Relaxed structures from a DFT study of an O vacancy near the interface of amorphous HfO2 on amorphous InGaZn4O7

They can include metastable forms and reference structures, such as a clean host or a free molecule. Learned potentials proposed many of the starting structures, and made any amorphous part.

A periodic cell (Ga11Hf40In11O156Zn44, charge +2), relaxed in r2SCAN:
262
Lattice="11 0 0 0 11 0 0 0 26.5684" pbc="T T T"
O 4.355 8.573 0.201
O 10.943 7.082 0.553
O 2.873 6.452 0.771
In 1.471 2.465 0.859
O 6.756 8.927 0.948
O 9.722 9.457 0.881
Zn 7.34 7.067 1.101
Zn 0.182 10.723 1.05
O 6.189 5.505 1.336
Zn 5.905 1.76 1.441
O 1.185 4.422 1.47
Zn 2.848 8.358 1.511
In 7.993 10.471 1.588
O 5.156 10.946 1.566
O 1.845 9.942 1.689
O 10.869 1.516 1.996
Zn 4.462 5.983 1.99
Zn 3.34 0.053 2.241
Zn 10.185 7.916 2.161
O 7.797 1.383 2.37
Zn 5.521 9.104 2.537
O 2.606 1.884 2.56
O 5.41 3.215 2.604
O 8.924 4.067 2.645
Zn 6.954 4.321 2.701
Ga 9.32 2.304 2.756
O 8.479 7.159 2.76
Zn 1.638 5.55 2.862
O 4.25 7.724 2.937
O 3.407 5.322 3.629
O 0.189 6.528 3.636
O 7.099 9.874 3.592
Zn 0.99 1.71 3.692
In 3.807 3.142 3.835
O 10.244 9.166 3.973
In 9.146 5.605 4.1
O 4.076 10.566 4.072
Zn 8.211 8.5 4.299
Zn 5.913 0.214 4.384
O 10.06 1.859 4.473
O 7.177 4.844 4.627
O 2.235 8.35 4.625
Ga 3.659 6.993 4.673
Ga 0.439 7.977 4.77
Zn 10.25 10.919 4.805
O 1.996 3.105 5.039
O 5.176 1.992 5.058
O 1.333 0.253 5.217
Ga 2.805 10.019 5.213
Zn 6.476 3.324 5.48
O 8.409 7.123 5.627
O 5.151 7.367 5.702
Zn 1.158 4.817 5.769
O 10.23 4.844 5.82
Zn 9.678 2.946 6.146
Zn 6.599 6.105 6.084
O 2.537 6.103 6.184
Ga 1.627 1.777 6.338
O 6.247 10.801 6.387
O 9.375 10.684 6.487
O 0.201 7.795 6.585
Zn 5.49 8.976 6.712
Zn 4.898 1.234 6.814
O 7.847 2.436 6.77
O 5.38 4.468 6.857
O 3.389 9.465 6.927
Ga 7.857 0.534 7.049
O 0.275 2.555 7.215
O 3.019 1.162 7.339
In 9.532 6.508 7.317
Zn 3.75 5.262 7.483
Zn 2.095 7.765 7.475
Zn 10.428 9.45 7.472
O 7.647 5.552 7.916
O 6.411 8.36 8.344
In 6.65 3.677 8.4
Ga 2.721 10.578 8.414
O 5.344 2.015 8.533
O 1.191 9.475 8.521
O 10.651 5.431 8.722
Zn 0.558 3.712 8.76
O 2.578 4.155 8.833
O 3.429 7.006 8.818
O 9.445 8.326 8.777
O 7.785 0.335 8.854
Zn 3.462 2.451 9.185
Zn 4.673 8.417 9.414
In 6.75 6.496 9.559
O 4.247 10.304 9.558
Zn 5.908 0.672 9.793
O 2.2 0.889 9.768
In 7.745 9.363 9.81
O 10.577 2.583 10.047
O 5.321 4.954 9.965
Zn 8.649 1.564 10.264
In 10.97 9.015 10.308
O 7.425 3.188 10.389
In 3.23 5.566 10.391
Ga 10.309 5.994 10.41
O 10.198 10.949 10.429
Ga 0.583 1.109 10.511
O 8.442 6.186 10.823
O 0.682 7.153 10.85
O 6.062 8.025 10.835
O 4.194 2.145 11.026
O 7.07 10.99 11.197
Zn 5.623 3.462 11.347
In 3.451 0.026 11.495
O 9.003 8.863 11.48
Zn 8.368 4.39 11.651
O 1.652 9.836 11.748
O 10.392 4.759 11.794
O 2.276 4.614 12.026
Zn 10.63 2.918 12.102
O 3.731 6.9 12.076
Zn 2.111 8.006 12.082
Zn 9.213 10.685 12.211
O 1.071 1.605 12.328
Zn 2.78 2.699 12.347
O 9.087 1.7 12.364
Zn 8.311 7.399 12.526
Ga 5.193 7.963 12.548
O 4.75 9.758 12.578
Zn 6.383 10.826 12.985
Zn 0.596 5.552 13.098
O 5.127 4.054 13.152
O 3.733 0.977 13.418
O 6.563 7.043 13.404
Zn 3.495 5.19 13.527
O 8.142 4.171 13.572
Zn 1.024 10.94 13.615
O 1.369 7.235 13.678
O 6.523 1.648 13.835
O 10.182 10.06 13.81
Ga 8.234 2.339 13.91
O 9.545 6.722 13.895
Zn 6.43 5.117 14.051
O 2.873 3.204 14.318
Zn 10.721 8.217 14.292
O 7.177 9.608 14.299
O 10.908 4.255 14.559
Zn 4.076 10.303 14.577
Hf 4.786 2.269 14.677
O 4.54 8.254 14.706
O 2.165 9.778 14.793
O 9.283 1.565 15.215
Hf 1.207 2.882 15.248
Hf 9.262 5.314 15.337
O 3.049 5.803 15.341
Hf 2.574 7.784 15.341
O 1.029 0.962 15.41
Hf 8.77 10.38 15.371
Hf 6.544 7.923 15.496
O 7.261 5.965 15.652
O 4.744 0.712 16.01
O 5.12 3.832 15.977
O 0.644 7.952 16.088
O 8.504 8.409 16.121
O 8.194 3.798 16.229
O 7.538 0.455 16.58
O 10.313 10.069 16.577
Hf 1.335 10.342 16.797
O 1.927 3.493 16.937
O 5.221 6.481 17.011
O 5.884 9.073 17.032
Hf 3.5 4.866 17.116
O 9.819 6.054 17.113
O 2.91 8.823 17.108
Hf 8.727 2.09 17.223
Hf 6.607 4.704 17.387
Hf 10.144 8.059 17.454
Hf 5.822 0.08 17.674
O 1.873 0.817 17.981
O 10.276 3.543 18.025
Hf 4.439 7.947 18.179
O 7.203 2.838 18.304
O 10.091 1.057 18.353
O 2.949 6.305 18.405
O 4.872 4.25 18.504
Hf 0.86 2.362 18.636
O 0.433 9.37 18.569
O 7.665 5.815 18.724
O 8.793 8.653 18.936
O 4.671 9.899 18.946
O 7.414 0.245 19.048
O 5.061 1.496 19.223
Hf 9.55 5.14 19.195
O 0.234 6.819 19.321
O 2.239 3.798 19.403
Hf 9.287 10.614 19.592
O 5.589 7.432 19.833
Hf 4.146 3.236 20.106
Hf 1.774 5.666 20.186
Hf 7.147 1.972 20.313
O 8.628 3.598 20.333
Hf 7.628 7.701 20.305
Hf 1.029 8.782 20.362
O 2.343 10.334 20.532
O 0.545 1.972 20.575
Hf 4.316 10.961 20.567
O 10.882 4.678 20.773
O 2.653 7.574 20.761
O 8.9 1.086 20.895
O 8.915 6.385 20.952
O 10.817 10.314 21.042
O 5.866 3.401 21.13
O 3.293 1.662 21.186
O 3.589 5.053 21.235
O 8.284 9.496 21.295
O 6.106 0.517 21.465
Hf 9.91 2.719 21.619
Hf 4.651 7.316 21.684
Hf 1.55 0.703 21.859
O 4.658 9.413 21.885
O 10.918 7.95 22.063
O 6.659 7.956 22.18
O 1.367 5.882 22.365
Hf 10.161 5.888 22.504
O 7.861 2.531 22.688
O 5.727 5.851 22.696
Hf 6.521 10.016 22.734
Hf 9.835 9.832 22.848
O 10.809 1.107 22.978
O 1.72 3.227 22.985
Hf 6.512 4.032 22.998
O 1.615 9.708 22.976
O 10.272 3.916 23.23
Hf 2.949 4.65 23.176
O 3.558 7.229 23.406
Hf 1.536 7.701 23.419
O 8.245 5.449 23.469
O 8.233 10.836 23.583
O 4.601 3.438 23.657
O 2.365 0.964 23.784
O 8.824 8.201 23.772
Hf 7.065 7.046 24.11
O 5.69 0.557 24.264
Hf 0.508 2.434 24.497
O 10.972 6.686 24.494
O 6.016 8.859 24.539
Hf 7.731 1.46 24.681
O 10.758 9.636 24.722
Hf 4.042 1.843 24.879
Zn 9.09 4.095 24.911
O 2.487 5.599 24.933
O 7.142 3.527 24.996
Hf 1.819 10.401 24.972
O 9.516 2.042 25.13
O 5.563 6.096 25.307
O 2.129 8.384 25.269
Hf 3.864 7.124 25.522
O 2.361 2.868 25.607
Hf 9.841 8.059 25.632
O 10.929 4.062 25.742
O 3.627 10.978 25.796
O 8.174 6.976 25.914
O 0.812 0.819 26.06
Hf 5.524 10.141 26.099
Zn 5.874 4.362 26.283
O 7.246 0.364 26.355
O 5.068 2.57 26.419
Hf 1.029 5.59 26.358

A periodic cell (Ga11Hf40In11O156Zn44, charge +2), relaxed in r2SCAN:
262
Lattice="11 0 0 0 11 0 0 0 26.5684" pbc="T T T"
O 4.342 8.546 0.208
O 10.921 7.094 0.592
In 1.448 2.451 0.839
O 2.828 6.427 0.819
O 9.678 9.483 0.845
O 6.757 8.885 0.942
Zn 0.163 10.717 1.021
Zn 7.354 7.025 1.101
O 6.204 5.469 1.334
Zn 5.862 1.744 1.43
O 1.111 4.397 1.433
Zn 2.83 8.346 1.517
In 7.943 10.471 1.576
O 5.147 10.916 1.565
O 1.825 9.935 1.663
O 10.839 1.492 1.994
Zn 4.484 5.95 1.991
Zn 10.103 7.988 2.123
Zn 3.321 0.041 2.219
O 7.761 1.362 2.391
Zn 5.509 9.061 2.51
O 2.579 1.878 2.554
O 5.371 3.2 2.587
O 8.909 4.019 2.686
Zn 6.936 4.276 2.715
Zn 1.7 5.548 2.745
Ga 9.296 2.257 2.786
O 8.512 7.082 2.779
O 4.245 7.686 2.93
O 3.423 5.271 3.613
O 7.088 9.824 3.587
Zn 0.96 1.669 3.67
In 3.776 3.115 3.843
O 0.305 6.222 3.922
O 10.257 9.046 3.931
O 4.025 10.553 4.051
In 9.147 5.516 4.161
Zn 8.158 8.421 4.294
Zn 5.862 0.151 4.374
O 10.04 1.785 4.503
O 7.151 4.813 4.638
O 2.212 8.315 4.556
Ga 3.647 6.956 4.664
Ga 0.442 7.88 4.771
Zn 10.232 10.822 4.781
O 5.153 1.977 5.039
O 1.887 3.074 5.068
O 1.284 0.19 5.167
Ga 2.767 9.973 5.187
Zn 6.463 3.292 5.5
Zn 1.082 4.936 5.553
O 8.409 7.062 5.63
O 5.14 7.34 5.687
O 10.183 4.687 5.958
O 2.526 6.096 6.121
Zn 6.564 6.069 6.102
Zn 9.649 2.815 6.209
Ga 1.588 1.702 6.295
O 9.279 10.608 6.43
O 6.14 10.743 6.358
O 0.176 7.77 6.587
Zn 4.876 1.246 6.8
O 7.797 2.365 6.776
Zn 5.363 8.911 6.802
O 5.356 4.45 6.862
O 3.304 9.418 6.916
Ga 7.759 0.457 6.999
O 3.003 1.105 7.258
O 0.203 2.096 7.437
In 9.474 6.497 7.359
Zn 10.328 9.388 7.445
Zn 3.741 5.317 7.455
Zn 2.046 7.73 7.462
O 7.605 5.544 7.966
In 6.576 3.681 8.445
O 6.231 8.334 8.44
Ga 2.666 10.573 8.39
O 5.238 2.029 8.545
O 1.087 9.549 8.48
Zn 0.636 3.958 8.739
O 10.707 5.606 8.749
O 3.382 6.969 8.729
O 7.574 0.264 8.787
O 2.576 4.19 8.812
O 9.35 8.319 8.774
Ga 0.205 1.248 9.227
Zn 3.347 2.437 9.178
O 1.982 0.953 9.636
In 6.748 6.53 9.62
O 4.091 10.286 9.622
Zn 5.718 0.546 9.69
Zn 4.556 8.355 9.681
In 7.706 9.383 9.82
O 10.603 2.812 9.906
O 5.307 4.989 10.009
O 10.05 0.098 10.052
In 10.946 9.186 10.297
Zn 8.277 1.424 10.407
O 7.363 3.203 10.425
In 3.24 5.627 10.392
Ga 10.328 6.087 10.469
O 8.471 6.215 10.867
O 0.63 7.314 10.865
O 4.024 2.194 11.034
O 6.279 8.115 10.953
O 6.929 0.079 11.147
Zn 5.554 3.444 11.363
In 3.304 0.111 11.532
O 3.756 7.421 11.509
O 9.058 9.023 11.478
Zn 8.484 4.367 11.609
O 10.502 4.732 11.742
Zn 10.767 2.764 11.82
O 1.517 9.979 11.832
O 2.429 4.79 12.142
Zn 2.04 8.114 12.078
Zn 9.396 10.765 12.23
O 9.103 1.68 12.29
Zn 2.733 2.784 12.417
Zn 8.278 7.514 12.507
Ga 5.176 8.078 12.584
O 4.716 9.878 12.59
O 1.015 1.938 12.984
Zn 6.389 10.87 12.979
Zn 0.614 5.533 13.121
O 5.145 4.054 13.184
O 6.528 7.058 13.392
O 3.682 1.041 13.451
O 8.21 4.166 13.527
O 1.433 7.232 13.666
Zn 1.014 10.975 13.711
O 6.548 1.683 13.825
Zn 3.515 5.05 13.805
Ga 8.277 2.343 13.874
Zn 6.511 5.137 13.933
O 9.525 6.758 13.86
O 10.202 10.058 13.853
O 7.174 9.601 14.249
Zn 10.742 8.201 14.282
O 2.922 3.243 14.431
O 10.936 4.359 14.638
O 4.492 8.194 14.59
Zn 4.051 10.33 14.569
Hf 4.797 2.269 14.705
O 2.169 9.79 14.848
Hf 1.099 2.755 15.029
O 9.324 1.575 15.176
Hf 9.264 5.334 15.325
Hf 2.557 7.772 15.373
Hf 8.736 10.355 15.364
O 3.032 5.808 15.502
Hf 6.503 7.869 15.499
O 0.965 0.906 15.611
O 7.244 5.926 15.597
O 4.745 0.7 16.001
O 5.051 3.81 16.048
O 0.618 7.935 16.089
O 8.446 8.376 16.11
O 8.191 3.799 16.206
O 7.53 0.483 16.534
O 10.251 10.014 16.597
O 1.807 3.355 16.84
Hf 1.306 10.308 16.867
O 5.347 6.575 16.996
O 5.826 9.12 16.952
O 9.793 6.046 17.129
O 2.892 8.783 17.145
Hf 8.728 2.104 17.203
Hf 3.352 4.681 17.201
Hf 6.576 4.718 17.359
Hf 10.089 8.05 17.443
Hf 5.83 0.074 17.654
O 1.931 0.719 18.086
O 10.224 3.523 18.059
Hf 4.454 7.924 18.174
O 10.122 1.032 18.295
O 7.211 2.845 18.298
O 2.972 6.269 18.409
Hf 0.877 2.313 18.529
O 4.871 4.267 18.522
O 0.341 9.373 18.61
O 7.647 5.803 18.736
O 8.744 8.636 18.921
O 7.45 0.245 19.005
O 4.722 9.868 18.954
O 5.069 1.478 19.211
O 2.292 3.811 19.238
Hf 9.527 5.109 19.188
O 0.268 6.832 19.348
Hf 9.32 10.592 19.55
O 5.578 7.403 19.847
Hf 4.159 3.211 20.101
Hf 1.795 5.653 20.155
Hf 7.162 1.953 20.294
Hf 7.619 7.668 20.296
O 8.61 3.6 20.363
Hf 1.018 8.74 20.371
O 0.589 1.979 20.521
O 2.356 10.284 20.536
Hf 4.319 10.937 20.551
O 10.898 4.657 20.75
O 8.931 1.08 20.848
O 2.658 7.538 20.771
O 8.927 6.371 20.945
O 10.829 10.301 21.041
O 5.871 3.379 21.116
O 3.295 1.641 21.171
O 3.554 4.979 21.233
O 8.298 9.479 21.287
O 6.121 0.484 21.435
Hf 9.955 2.702 21.567
Hf 4.649 7.322 21.695
Hf 1.55 0.683 21.82
O 4.654 9.4 21.896
O 10.908 7.936 22.074
O 6.662 7.942 22.179
O 1.357 5.866 22.375
Hf 10.167 5.855 22.479
O 7.835 2.487 22.687
O 5.716 5.837 22.695
Hf 6.527 10 22.722
Hf 9.825 9.82 22.827
O 10.809 1.096 22.943
O 1.71 3.209 22.974
Hf 6.512 4.012 22.978
O 1.629 9.676 22.973
O 10.261 3.886 23.199
Hf 2.936 4.63 23.179
O 3.547 7.195 23.42
Hf 1.528 7.683 23.425
O 8.241 5.434 23.455
O 4.596 3.42 23.644
O 8.23 10.819 23.578
O 2.354 0.941 23.764
O 8.807 8.197 23.781
Hf 7.057 7.024 24.107
O 5.677 0.531 24.244
Hf 0.495 2.411 24.473
O 10.96 6.671 24.516
O 6.008 8.836 24.535
Hf 7.72 1.451 24.657
O 10.758 9.622 24.708
Hf 4.031 1.821 24.854
Zn 9.077 4.077 24.881
O 7.133 3.516 24.983
O 2.474 5.57 24.96
Hf 1.813 10.38 24.958
O 9.507 2.02 25.115
O 5.549 6.081 25.315
O 2.118 8.361 25.279
Hf 3.843 7.092 25.534
O 2.348 2.839 25.588
Hf 9.823 8.057 25.618
O 10.91 4.053 25.704
O 3.621 10.955 25.785
O 8.173 6.945 25.91
O 0.801 0.805 26.045
Hf 5.51 10.115 26.078
O 7.212 0.353 26.344
Zn 5.866 4.339 26.271
Hf 0.976 5.591 26.336
O 5.051 2.55 26.399

A periodic cell (Ga11Hf40In11O156Zn44, charge +1, net moment 1 μB), relaxed in r2SCAN:
262
Lattice="11 0 0 0 11 0 0 0 26.5684" pbc="T T T"
O 4.377 8.596 0.162
O 10.957 7.077 0.531
O 2.945 6.458 0.671
In 1.477 2.454 0.877
O 6.774 8.944 0.913
O 9.729 9.451 0.887
Zn 7.315 7.073 1.07
Zn 0.174 10.738 1.067
O 6.161 5.519 1.321
Zn 5.888 1.761 1.427
O 1.291 4.43 1.483
Zn 2.839 8.338 1.451
O 1.834 9.914 1.635
In 8.001 10.488 1.561
O 5.142 10.947 1.556
O 10.857 1.529 2.041
Zn 4.417 6.002 1.971
Zn 10.186 7.872 2.148
Zn 3.315 0.016 2.233
O 7.782 1.4 2.327
O 2.598 1.813 2.545
Zn 5.526 9.116 2.479
O 5.394 3.201 2.6
O 8.892 4.086 2.658
Zn 6.914 4.335 2.69
O 8.438 7.184 2.742
Ga 9.291 2.321 2.755
O 4.23 7.788 2.897
Zn 1.488 5.159 3.21
O 3.458 5.397 3.616
O 0.123 6.511 3.626
O 7.065 9.919 3.575
Zn 0.952 1.83 3.772
In 3.733 3.185 3.76
O 10.191 9.16 3.982
In 9.069 5.649 4.1
O 3.996 10.589 4.1
Zn 8.152 8.52 4.272
Zn 5.827 0.225 4.368
O 9.94 1.857 4.503
O 1.711 3.516 4.465
O 7.107 4.867 4.619
Ga 3.627 7.03 4.611
O 2.186 8.353 4.639
Ga 0.392 7.948 4.761
Zn 10.136 10.917 4.759
O 5.057 2.037 5.046
Ga 2.74 10.025 5.237
O 1.23 0.258 5.255
Zn 6.369 3.36 5.469
O 8.287 7.184 5.645
O 5.067 7.383 5.712
Zn 1.054 4.694 5.908
O 10.067 4.937 5.851
Zn 9.553 3.048 6.083
Zn 6.532 6.131 6.084
O 2.415 6.074 6.234
O 6.164 10.831 6.364
O 9.373 10.792 6.536
O 0.125 7.84 6.579
Zn 5.442 8.983 6.724
Ga 1.17 1.329 6.786
Zn 4.765 1.27 6.777
O 7.771 2.463 6.77
O 0.42 2.965 6.945
O 5.348 4.507 6.871
O 3.332 9.451 6.946
Ga 7.774 0.562 7.035
In 9.452 6.546 7.316
O 2.907 1.12 7.384
Zn 3.71 5.299 7.472
Zn 2.027 7.705 7.465
Zn 10.351 9.448 7.483
O 7.619 5.544 7.962
In 6.584 3.676 8.413
O 6.355 8.356 8.356
O 5.244 2.02 8.507
Ga 2.72 10.507 8.467
O 1.147 9.451 8.573
Zn 0.654 3.916 8.715
O 10.672 5.562 8.716
O 7.637 0.307 8.825
O 3.383 7.003 8.844
O 9.385 8.337 8.795
O 2.616 4.178 8.867
Zn 3.366 2.414 9.22
Ga 0.303 0.985 9.409
Zn 4.656 8.36 9.457
In 6.768 6.486 9.615
O 4.178 10.247 9.63
Zn 5.721 0.595 9.723
O 2.089 0.841 9.835
O 10.691 2.634 9.81
In 7.703 9.371 9.821
O 5.324 4.952 9.994
O 10.104 10.943 10.274
O 7.371 3.181 10.407
In 3.26 5.569 10.435
Ga 10.306 5.967 10.445
In 10.944 9.003 10.36
Zn 8.251 1.403 10.451
O 8.461 6.172 10.884
O 6.077 8.03 10.865
O 4.128 2.115 11.038
O 0.626 7.149 10.953
O 6.915 0.01 11.156
Zn 5.582 3.431 11.363
O 8.981 8.925 11.506
In 3.327 0.006 11.562
Zn 8.44 4.319 11.64
O 10.444 4.598 11.703
Zn 10.788 2.671 11.773
O 1.566 9.799 11.845
O 2.3 4.611 12.06
O 3.727 6.927 12.068
Zn 2.081 7.975 12.167
Zn 9.405 10.692 12.236
O 9.1 1.641 12.287
Zn 2.767 2.688 12.392
Zn 8.319 7.434 12.56
Ga 5.177 7.973 12.595
O 4.71 9.761 12.592
O 1.032 1.835 12.949
Zn 6.367 10.809 12.993
Zn 0.563 5.459 13.088
O 5.146 4.048 13.162
O 6.57 7.045 13.41
O 3.71 0.961 13.457
O 8.188 4.129 13.55
Zn 3.484 5.137 13.61
O 1.389 7.133 13.747
Zn 1.028 10.901 13.707
O 6.549 1.65 13.8
Ga 8.281 2.303 13.878
O 9.569 6.68 13.869
O 10.211 9.997 13.855
Zn 6.489 5.109 13.976
Zn 10.752 8.147 14.338
O 7.177 9.595 14.284
O 2.953 3.227 14.381
O 10.927 4.275 14.623
Zn 4.075 10.276 14.616
Hf 4.808 2.259 14.687
O 4.53 8.213 14.701
O 2.176 9.725 14.839
Hf 1.143 2.71 14.988
O 9.331 1.534 15.176
Hf 9.28 5.276 15.342
O 3.101 5.767 15.426
Hf 2.582 7.724 15.407
Hf 8.756 10.333 15.377
Hf 6.518 7.856 15.535
O 1.002 0.868 15.59
O 7.267 5.905 15.61
O 4.762 0.695 16.009
O 5.098 3.782 16.032
O 0.655 7.921 16.146
O 8.482 8.349 16.111
O 8.197 3.762 16.211
O 7.542 0.467 16.541
O 10.277 9.993 16.604
O 1.831 3.329 16.804
Hf 1.327 10.286 16.869
O 5.371 6.574 17.008
O 5.879 9.109 17.01
Hf 3.382 4.657 17.126
O 9.814 6.025 17.123
Hf 8.733 2.078 17.221
O 2.916 8.795 17.158
Hf 6.598 4.717 17.373
Hf 10.118 8.027 17.473
Hf 5.845 0.077 17.667
O 1.945 0.713 18.079
O 10.241 3.514 18.061
Hf 4.468 7.927 18.188
O 10.149 1.025 18.29
O 7.238 2.861 18.322
O 2.967 6.248 18.316
Hf 0.899 2.313 18.519
O 4.88 4.272 18.496
O 0.358 9.383 18.633
O 7.675 5.809 18.732
O 8.759 8.661 18.917
O 7.48 0.281 19.009
O 4.721 9.884 18.962
O 5.084 1.493 19.207
O 2.304 3.809 19.216
Hf 9.553 5.109 19.187
O 0.263 6.831 19.305
Hf 9.345 10.606 19.566
O 5.622 7.418 19.831
Hf 4.176 3.231 20.086
Hf 1.822 5.672 20.092
Hf 7.191 1.981 20.315
Hf 7.65 7.691 20.297
O 8.634 3.628 20.38
Hf 1.06 8.775 20.38
O 0.614 1.997 20.518
O 2.732 7.567 20.629
O 2.379 10.316 20.556
Hf 4.34 10.969 20.555
O 10.93 4.667 20.74
O 8.965 1.112 20.85
O 8.959 6.395 20.937
O 10.858 10.338 21.049
O 5.883 3.408 21.111
O 3.316 1.671 21.179
O 3.566 5.002 21.188
O 8.33 9.508 21.284
O 6.144 0.511 21.435
Hf 9.992 2.732 21.574
Hf 4.673 7.362 21.669
Hf 1.568 0.716 21.837
O 4.684 9.432 21.889
O 10.938 7.973 22.056
O 6.687 7.976 22.165
O 1.392 5.926 22.311
Hf 10.201 5.882 22.471
O 7.841 2.517 22.677
O 5.727 5.868 22.653
Hf 6.558 10.03 22.723
Hf 9.859 9.852 22.839
O 10.828 1.14 22.952
O 1.726 3.251 22.981
Hf 6.529 4.051 22.977
O 1.627 9.709 22.987
Hf 2.953 4.676 23.141
O 10.285 3.926 23.208
O 8.255 5.465 23.439
O 3.552 7.256 23.364
Hf 1.525 7.699 23.451
O 4.61 3.466 23.642
O 8.258 10.863 23.567
O 2.358 0.984 23.779
O 8.82 8.242 23.775
Hf 7.088 7.057 24.088
O 5.7 0.572 24.24
Hf 0.522 2.457 24.499
O 10.952 6.699 24.462
O 6.019 8.868 24.517
Hf 7.743 1.492 24.656
O 10.767 9.649 24.725
Hf 4.043 1.868 24.86
Zn 9.117 4.128 24.901
O 2.46 5.65 24.875
O 7.164 3.557 24.98
Hf 1.824 10.416 24.976
O 9.529 2.069 25.117
O 5.585 6.101 25.269
O 2.141 8.405 25.278
Hf 3.897 7.149 25.478
O 2.371 2.883 25.615
Hf 9.848 8.063 25.622
O 10.957 4.089 25.742
O 3.637 0.004 25.778
O 8.184 6.972 25.9
O 0.808 0.837 26.068
Hf 5.532 10.165 26.067
O 7.253 0.377 26.329
Zn 5.883 4.377 26.264
O 5.086 2.581 26.394
Hf 1.093 5.592 26.409
